Relaxed structures from a DFT study of the gas-phase insertion SiH(CH3)3 + SiHCl → CH3Si(CH3)2SiH2Cl

They can include metastable forms and fragments. Learned potentials proposed many of the starting structures.

A free molecule (1 Cl, 1 H and 1 Si atoms, singlet), relaxed in ωB97X-D3(BJ):
3
pbc="F F F"
Si -0.727 -0.299 0.237
H 0.451 -0.129 1.189
Cl 0.276 0.428 -1.426

The reactants' complex (3 C, 1 Cl, 11 H and 2 Si atoms, singlet), relaxed in ωB97X-D3(BJ):
17
pbc="F F F"
C -1.077 -0.09 1.582
H -2.158 -0.065 1.37
H -0.863 0.702 2.318
H -0.835 -1.061 2.037
Si -0.132 0.194 0.005
H 1.304 0.667 0.413
C -0.136 -1.233 -1.178
H 0.154 -2.173 -0.689
H -1.151 -1.345 -1.595
H 0.561 -1.052 -2.011
C -0.677 1.768 -0.836
H -1.717 1.668 -1.189
H -0.044 1.99 -1.709
H -0.632 2.628 -0.15
Si 2.561 -0.285 1.124
H 1.535 -1.401 1.27
Cl 3.308 -0.911 -0.763
